Relaxed structures: amorphous Ba50Ta50 oxide

A learned potential made each cell by melting and quenching, and DFT then relaxed it at 0 K.

A cell of the glass, with its volume free (Ba18O63Ta18), relaxed in r2SCAN+rVV10:
99
Lattice="12.0302 0 0 0 12.0302 0 0 0 12.0302" pbc="T T T"
O 7.239 8.459 0.061
O 4.023 0.216 0.2
O 9.524 3.518 0.426
O 4.058 8.608 0.639
Ta 2.318 9.092 0.706
O 11.225 8.752 0.813
Ta 7.544 4.214 1.129
O 11.132 6.088 1.092
O 7.7 0.36 1.169
O 6.084 5.38 1.304
Ba 11.641 11.348 1.441
O 2.251 1.596 1.659
Ba 0.291 3.277 1.829
O 2.903 4.11 1.768
Ta 3.486 0.189 1.951
O 1.582 7.896 2.027
O 4.842 2.032 2.161
O 2.473 10.566 2.159
Ba 7.488 7.723 2.33
Ta 11.619 7.706 2.301
Ba 3.806 6.387 2.407
Ta 6.641 1.121 2.465
O 7.35 2.959 2.621
O 5.312 11.603 2.551
O 8.487 5.306 2.731
Ta 3.401 2.954 3.177
O 9.954 7.462 3.286
O 11.639 9.346 3.426
O 10.553 3.606 3.485
O 12.007 6.043 3.517
O 0.029 0.668 3.6
Ta 10.107 5.377 3.752
O 8.547 9.707 3.755
O 5.334 7.752 3.942
O 3.167 1.033 3.96
O 7.282 0.685 4.11
O 1.698 3.101 4.162
O 4.314 4.2 4.179
Ta 10.083 9.344 4.695
Ba 9.569 1.609 4.834
Ba 6.762 4.847 4.824
Ba 1.974 9.686 4.815
Ta 1.167 1.299 4.894
Ba 6.307 10.54 4.903
O 2.943 7.109 5.013
O 10.288 10.99 5.442
O 9.493 5.244 5.452
Ba 1.331 5.185 5.603
Ta 4.661 7.534 5.688
O 11.963 2.066 6.054
O 6.66 7.401 6.102
O 9.482 8.04 6.064
O 11.942 8.815 6.066
O 1.719 11.965 6.071
O 7.544 3.042 6.232
O 4.312 9.241 6.242
O 4.651 5.873 6.916
O 7.52 9.912 7.019
O 8.773 0.966 7.392
O 11.65 6.108 7.41
Ta 11.12 7.88 7.436
Ta 7.872 7.929 7.482
O 6.08 0.186 7.561
Ta 7.166 1.86 7.609
Ba 11.216 11.944 7.687
O 2.347 4.326 7.845
O 5.016 2.815 7.872
Ba 9.613 4.314 7.941
Ta 4.152 4.465 8.091
Ba 3.425 0.38 8.245
O 7.922 6.259 8.312
O 9.601 8.499 8.437
Ta 6.617 10.598 8.629
O 0.216 8.38 8.919
O 1.456 10.925 8.877
O 6.806 8.596 8.987
O 7.633 2.753 9.143
O 11.056 2.182 9.204
O 4.95 10.595 9.427
Ba 1.194 6.015 9.717
O 4.196 5.038 9.855
O 7.733 11.163 9.982
O 2.039 2.025 10.077
O 10.5 5.891 10.095
Ta 0.746 9.875 10.162
O 11.118 10.627 10.379
Ta 0.276 2.338 10.543
Ba 6.3 6.611 10.615
Ba 9.373 8.665 10.91
Ba 8.792 1.375 10.982
O 1.696 8.239 11.112
O 0.07 4.098 11.26
Ba 4.129 2.849 11.681
Ta 10.23 5.169 11.769
O 1.533 10.635 11.792
O 11.611 1.355 11.937
O 6.787 3.045 11.953
O 8.435 5.765 11.988
Ba 5.945 10.534 11.984

A cell of the glass, with its volume free (Ba18O63Ta18), relaxed in r2SCAN+rVV10:
99
Lattice="11.8844 0 0 0 11.8844 0 0 0 11.8844" pbc="T T T"
O 5.051 8.166 0.037
O 5.506 5.389 0.11
O 9.323 1.676 0.415
O 8.096 3.894 0.417
O 2.092 0.304 0.727
O 9.865 9.971 0.7
O 10.452 7.444 1.097
Ta 5.375 6.74 1.343
Ta 8.743 8.42 1.329
Ta 5.281 9.805 1.26
O 7.25 9.811 1.254
O 7.366 6.97 1.47
O 3.277 9.871 1.502
Ba 5.425 3.265 1.616
O 3.349 6.534 1.574
Ba 1.404 2.896 1.821
Ta 9.105 2.957 1.795
O 10.629 3.935 1.876
O 11.587 0.734 2.156
Ta 3.234 11.827 2.155
O 3.715 1.706 2.625
Ba 0.33 9.748 2.561
O 5.166 11.214 2.635
O 5.337 8.368 2.688
O 5.169 5.671 3.067
O 9.225 1.539 3.225
O 7.842 3.62 3.18
O 8.942 8.471 3.195
Ta 3.184 6.014 3.438
Ba 10.803 6.244 3.371
O 1.441 6.984 3.442
O 2.231 11.486 3.649
O 2.754 4.269 3.654
Ba 7.734 10.998 3.758
Ta 10.982 0.994 3.873
O 0.452 2.354 4.292
Ba 7.173 6.676 4.347
O 10.851 11.15 4.47
Ba 4.15 9.62 4.832
O 9.903 4.344 4.882
O 7.235 1.482 5.01
Ta 8.418 2.965 4.99
Ba 3.121 1.662 5.238
O 3.36 6.824 5.175
O 0.534 5.213 5.437
O 11.318 7.761 5.372
O 1.701 9.277 5.445
O 10.143 1.959 5.544
Ta 1.28 7.49 5.514
O 6.63 8.855 5.594
Ta 11.63 3.565 5.737
O 7.265 4.292 5.776
O 5.099 11.817 5.95
O 7.955 11.278 6.579
Ta 6.43 0.844 6.838
O 1.195 2.918 6.801
O 1.71 0.298 6.947
Ba 11.447 10.378 6.915
O 5.544 2.531 7.139
O 9.197 8.653 7.117
Ta 7.576 9.481 7.076
Ba 2.989 4.967 7.246
O 8.251 2.433 7.269
O 1.369 7.079 7.32
O 10.714 3.809 7.469
Ta 6.812 4.162 7.736
Ba 10.564 6.5 7.656
O 5.435 5.349 7.935
O 11.179 1.035 8.165
Ta 1.277 1.459 8.331
O 8.132 5.367 8.259
Ta 9.82 2.363 8.393
O 6.291 0.187 8.563
O 6.72 9.096 8.669
O 2.75 2.689 8.831
O 6.789 3.289 9.566
O 1.735 0.231 9.671
O 8.826 1.141 9.694
O 2.501 5.344 9.693
O 10.484 10.171 9.715
O 0.394 2.676 9.89
O 9.532 3.499 9.874
Ba 6.611 6.81 9.941
Ba 4.645 1.451 10.01
O 11.325 7.311 10.102
Ta 1.942 3.741 10.45
Ba 7.623 10.789 10.561
Ba 2.765 10.237 10.805
Ta 7.976 2.475 10.854
Ta 10.672 8.858 10.99
O 8.75 8.135 11.103
Ba 11.417 0.365 11.324
Ba 10.277 5.352 11.393
Ba 1.831 6.983 11.498
O 3.185 3.033 11.639
O 5.098 10.917 11.6
O 6.617 1.56 11.709
O 0.507 9.346 11.748
O 0.894 4.655 11.794

A cell of the glass, with its volume free (Ba18O63Ta18), relaxed in r2SCAN+rVV10:
99
Lattice="11.9971 0 0 0 11.9971 0 0 0 11.9971" pbc="T T T"
O 7.821 2.18 0.421
O 4.967 3.107 0.441
O 4.532 6.057 0.496
O 1.668 10.804 0.482
O 5.676 0.581 0.568
Ta 6.124 5.133 0.565
O 7.226 6.62 0.65
O 1.463 7.829 0.637
Ta 9.445 3.152 0.663
Ta 7.633 11.946 0.675
O 7.076 10.177 1.043
O 11.517 4.218 1.112
O 3.908 9.039 1.158
O 9.39 11.796 1.212
O 1.435 1.967 1.277
Ta 5.906 2.179 1.809
Ba 8.82 8.363 1.925
O 11.253 9.667 2.028
O 6.636 3.999 2.176
Ba 2.881 6.722 2.368
O 7.225 0.774 2.546
O 9.648 3.28 2.542
Ba 5.137 10.686 2.718
O 4.624 1.583 3.001
Ta 11.641 4.169 3.116
O 1.432 4.636 3.185
Ba 10.085 0.784 3.535
O 7.253 6.913 3.614
Ta 11.822 9.413 3.74
O 4.767 8.425 3.924
Ba 2.306 2.127 3.992
O 10.734 5.526 3.966
O 1.203 8.189 4.001
O 11.784 2.631 4.14
Ba 8.227 4.619 4.308
O 10.211 8.613 4.459
O 7.368 9.55 4.457
O 0.246 11.033 4.525
Ta 6.336 7.917 4.828
O 6.124 3.387 5.329
O 9.494 11.219 5.419
O 8.763 2.25 5.542
Ba 6.656 0.789 5.63
O 5.278 6.247 5.699
O 3.26 3.776 5.799
Ba 3.024 8.037 5.837
Ta 8.988 9.516 5.815
Ta 4.937 4.438 6.191
Ba 11.181 6.52 6.341
O 7.777 7.745 6.335
O 4.03 1.132 6.364
O 5.421 8.925 6.648
O 9.641 4.572 6.946
O 10.331 9.061 7.129
O 7.843 10.234 7.237
Ta 9.286 2.74 7.26
Ba 11.615 11.511 7.254
O 1.566 6.914 7.544
O 1.572 1.435 7.643
Ta 3.285 2.28 7.626
O 1.968 9.611 7.589
O 11.125 2.308 7.794
O 9.024 0.724 7.916
O 4.817 3.808 7.969
Ta 6.744 8.444 7.982
O 6.367 0.408 8.212
Ba 4.169 10.95 8.286
O 7.908 3.14 8.421
O 2.069 3.825 8.413
Ta 1.22 8.323 8.745
Ta 7.894 11.496 8.81
Ta 0.559 2.828 8.934
O 5.841 7.123 8.901
O 8.501 7.958 8.889
O 11.427 7.309 9.032
O 3.839 1.506 9.214
O 6.504 9.859 9.265
Ba 8.349 5.447 9.431
Ta 10.148 8.782 9.429
O 9.598 10.604 9.448
O 0.014 9.728 9.472
Ba 3.652 5.44 9.966
Ba 6.199 2.267 10.092
O 11.688 4.009 10.068
O 2.346 7.932 10.186
O 0.999 1.715 10.435
O 7.733 0.021 10.714
O 6.268 4.768 10.745
O 3.673 10.203 10.668
O 10.031 8.41 11.24
Ba 5.837 8.515 11.389
Ba 11.753 6.347 11.524
O 1.883 4.323 11.608
Ba 3.24 0.743 11.7
Ba 11.286 11.274 11.676
O 9.187 4.716 11.769
O 10.761 2.049 11.9
Ta 2.523 9.269 11.93
Ta 0.649 3.017 11.994

A cell of the glass, with its volume free (Ba18O63Ta18), relaxed in r2SCAN+rVV10:
99
Lattice="11.9001 0 0 0 11.9001 0 0 0 11.9001" pbc="T T T"
Ba 4.001 9.107 0.075
O 8.497 0.069 0.447
Ba 0.452 10.802 0.456
O 8.795 2.94 0.65
Ba 11.718 5.844 0.661
O 5.531 11.332 0.84
O 2.381 4.414 0.867
O 1.515 8.45 0.961
O 3.721 1.936 1.18
Ta 1.843 2.739 1.25
O 6.619 5.037 1.736
Ba 8.848 9.312 1.783
O 2.816 10.935 1.787
Ta 4.178 0.226 1.907
O 0.109 3.301 1.89
Ba 4.046 5.93 2.044
O 9.239 6.702 2.436
Ba 7.709 1.466 2.512
O 6.738 7.801 2.46
Ta 1.379 8.38 2.824
O 11.76 9.616 2.779
Ta 7.504 6.129 2.893
O 1.786 1.746 3.012
O 0.806 6.623 2.998
O 3.285 8.191 3.064
O 10.51 1.221 3.289
O 4.913 0.26 3.567
Ta 0.025 2.322 3.631
O 7.862 10.921 3.731
O 8.458 4.562 4.008
Ba 5.357 9.267 4.088
O 3.922 4.457 4.207
O 6.27 3.01 4.51
O 11.832 4.024 4.541
O 6.206 6.137 4.475
Ba 10.609 6.358 4.679
Ba 11.329 10.908 4.938
O 2.35 11.014 4.887
O 1.222 8.492 5.022
Ta 5.469 4.561 5.201
O 8.12 1.357 5.332
Ta 8.228 3.273 5.385
O 0.375 1.682 5.455
Ba 3.436 1.288 5.57
Ba 2.366 6.132 5.561
Ta 7.717 11.269 5.566
O 7.39 9.273 5.94
O 10.314 8.646 5.994
O 3.808 8.521 6.125
Ta 2.319 9.668 6.116
O 9.891 3.422 6.225
O 6.064 11.606 6.374
Ta 0.064 3.461 6.493
O 8.477 6.623 6.509
O 9.249 11.161 6.615
O 1.999 3.539 6.653
O 7.18 3.988 6.726
O 4.518 4.822 6.807
O 11.787 5.293 6.934
Ta 8.794 8.347 6.973
O 0.865 9.804 7.417
O 3.149 10.845 7.622
O 4.281 2.316 7.948
Ba 6.738 1.559 8.144
Ba 5.364 9.471 8.062
O 11.421 2.647 8.156
Ta 3.297 3.938 8.158
O 2.566 5.815 8.236
Ba 9.367 4.943 8.464
O 7.932 9.247 8.62
Ba 0.408 7.471 8.696
O 9.78 7.692 8.697
Ba 10.36 11.205 8.849
O 0.963 0.545 9.059
Ta 1.788 10.801 9.077
O 1.986 3.131 9.372
O 3.463 8.154 9.488
O 8.312 2.984 9.744
O 4.274 4.559 9.728
O 8.2 0.132 9.8
O 5.56 11.38 9.825
O 0.422 9.818 9.947
Ta 0.223 2.525 9.956
Ta 3.294 6.371 10.068
Ta 8.544 8.218 10.214
Ba 3.86 1.418 10.417
O 7.886 6.514 10.365
O 11.412 4.101 10.503
O 10.645 1.345 10.642
O 2.802 10.987 10.635
O 1.625 6.397 10.79
Ta 8.791 1.794 11.145
Ta 6.912 11.441 11.113
Ba 6.507 4.506 11.187
O 7.313 9.485 11.244
O 6.622 1.553 11.313
O 9.935 8.507 11.398
O 4.516 6.549 11.521
O 1.288 1.816 11.609

A cell of the glass, with its volume free (Ba18O63Ta18), relaxed in r2SCAN+rVV10:
99
Lattice="11.9614 0 0 0 11.9614 0 0 0 11.9614" pbc="T T T"
O 1.615 9.655 0.115
O 7.027 10.402 0.134
O 6.925 2.865 0.244
O 9.646 6.222 0.395
O 5.036 0.9 0.467
Ta 4.794 6.633 0.504
O 2.088 2.096 0.624
O 4.072 4.953 0.66
Ta 11.433 6.614 0.807
Ba 8.045 8.239 1.039
O 11.133 10.898 1.079
O 4.064 8.328 1.178
Ta 3.432 1.12 1.427
O 1.419 7.337 1.54
O 10.783 8.401 1.64
Ba 7.639 0.568 1.744
Ta 2.204 9.007 1.748
Ba 9.278 4.146 1.837
O 2.962 11.326 1.847
O 10.156 1.674 2.079
O 5.956 6.641 2.053
Ba 1.85 4.348 2.166
O 11.531 5.465 2.285
O 8.918 10.344 2.902
O 3.706 2.056 2.99
O 0.924 9.69 2.998
Ta 10.93 9.953 2.967
Ba 5.525 4.108 3.135
O 3.665 6.148 3.194
O 6.408 8.83 3.289
Ta 4.72 7.637 3.491
O 3.339 8.928 3.577
O 7.269 2.253 3.669
Ta 10.859 1.579 3.796
O 0.65 2.248 3.827
O 11.372 11.669 3.86
O 10.238 3.476 4.204
O 7.945 4.801 4.185
Ta 7.572 9.936 4.243
Ba 2.195 0.196 4.508
O 10.723 9.033 4.543
O 6.627 11.392 4.661
Ta 8.393 3.082 4.883
O 9.545 1.359 5.245
O 5.134 7.314 5.289
Ba 1.183 8.274 5.286
Ba 0.415 4.238 5.718
O 4.98 4.637 5.664
O 2.353 6.066 5.941
O 7.935 9.17 5.872
O 10.719 6.063 6.309
Ba 7.948 6.476 6.263
O 7.751 3.273 6.61
Ta 4.071 5.982 6.586
O 1.709 10.642 6.631
O 1.608 1.975 6.675
O 4.182 0.263 6.93
Ba 10.405 10.151 7.267
Ba 5.21 2.775 7.446
Ba 6.128 10.407 7.425
O 0.17 8.228 7.658
O 4.434 7.58 7.858
Ta 2.803 11.462 7.893
O 11.353 3.324 8.036
Ta 10.936 6.771 7.99
O 11.331 0.551 8.126
O 3.894 4.927 8.118
O 9.441 7.838 8.089
Ta 0.654 1.828 8.254
Ba 9.086 1.764 8.271
O 6.686 6.127 8.602
O 8.347 11.067 8.635
O 3.622 10.17 8.909
O 0.562 5.8 8.954
O 2.026 0.683 9.142
O 10.016 5.378 9.14
O 7.043 2.709 9.407
Ta 5.546 7.322 9.403
Ba 1.83 8.202 9.547
O 6.304 8.984 9.63
Ta 11.469 4.363 9.93
O 0.847 2.885 9.963
O 6.3 0.068 10.106
O 4.48 2.49 10.148
O 11.859 10.607 10.159
Ba 2.88 4.383 10.371
Ba 7.993 4.858 10.498
Ta 8.047 10.946 10.528
O 3.968 7.038 10.636
Ta 6.081 1.892 10.793
O 10.211 3.36 10.92
O 9.403 9.587 11.064
O 8.879 0.473 11.157
O 11.75 7.841 11.151
O 6.336 6.722 11.343
Ba 4.565 10.436 11.348
O 0.293 5.182 11.602
Ta 11.272 9.659 11.564
Ba 11.592 1.163 11.732

A cell of the glass, with its volume free (Ba18O63Ta18), relaxed in r2SCAN+rVV10:
99
Lattice="11.8622 0 0 0 11.8622 0 0 0 11.8622" pbc="T T T"
O 2.75 1.802 0.028
O 8.744 4.518 0.027
O 3.965 6.266 0.031
O 8.036 11.167 0.159
Ba 0.926 5.397 0.289
O 6.595 7.005 0.796
O 9.68 9.155 0.782
O 6.208 1.013 1.149
Ba 3.753 10.954 1.178
Ta 4.978 7.685 1.422
O 10.217 0.296 1.5
O 11.79 7.386 1.512
Ta 0.021 9.218 1.463
O 4.652 3.194 1.702
Ta 2.86 2.451 1.772
Ba 9.075 6.596 1.768
Ta 9.131 10.679 1.765
Ba 9.585 2.803 1.893
O 0.862 2.244 2.055
O 5.488 9.301 2.191
O 7.185 3.826 2.296
O 2.29 4.265 2.382
O 11.206 4.733 2.363
O 1.574 9.687 2.436
Ta 6.231 2.324 2.651
O 3.185 0.977 2.844
O 3.996 7.082 2.908
O 10.753 9.943 2.887
O 7.831 1.396 3.407
Ta 0.559 3.79 3.383
O 8.123 10.508 3.388
Ba 0.339 0.201 3.607
O 6.923 6.353 3.782
Ba 4.48 4.898 4.045
O 5.398 2.514 4.28
O 11.273 2.666 4.326
Ba 2.13 8.052 4.532
O 9.585 6.62 4.554
O 2.144 3.037 4.775
O 0.696 5.199 4.759
Ba 6.113 9.077 4.765
O 9.987 0.037 4.942
Ta 8.128 0.173 4.859
Ta 7.774 5.901 5.333
O 6.234 11.658 5.331
O 3.762 9.955 5.533
Ba 3.8 0.804 5.555
Ba 10.131 9.271 5.583
O 9.025 4.497 5.803
Ta 10.842 5.76 5.796
O 11.826 7.317 5.912
O 0.749 11.596 6.107
O 6.179 5.26 6.332
Ta 1.788 3.978 6.359
O 8.093 10.456 6.373
O 3.262 5.148 6.508
O 7.742 7.427 6.47
O 8.138 1.146 6.574
O 4.334 7.617 6.778
Ba 10.76 1.836 6.947
O 0.021 4.488 7.04
O 1.886 8.995 7.316
O 9.931 6.451 7.427
Ta 3.782 9.408 7.368
O 2.135 2.601 7.494
Ta 6.839 11.573 7.452
O 5.573 1.09 7.621
O 5.66 10.081 7.694
Ta 1.004 10.825 7.743
Ta 4.774 5.845 7.779
Ba 7.295 3.172 7.881
O 11.329 9.673 7.982
O 2.955 11.201 8.004
Ta 8.24 6.823 8.365
Ba 0.383 7.205 8.546
O 5.015 4.249 8.699
O 6.243 6.833 8.664
O 0.298 0.212 8.969
O 9.671 2.863 9.105
O 3.313 6.268 9.06
Ba 3.785 1.681 9.33
O 8.289 5.234 9.334
O 3.918 8.829 9.306
O 7.512 11.58 9.312
O 8.672 8.226 9.43
Ba 10.013 10.354 10.047
O 11.042 5.661 10.193
Ba 6.319 9.181 10.207
Ta 9.907 4.209 10.415
O 6.614 2.222 10.456
Ta 3.299 7.491 10.553
O 5.126 11.576 10.819
O 1.531 7.662 10.859
Ta 6.708 0.543 11.192
Ba 0.291 1.026 11.433
O 11.12 3.269 11.532
Ba 6.166 4.64 11.47
O 4.187 8.756 11.848
O 0.243 10.245 11.773
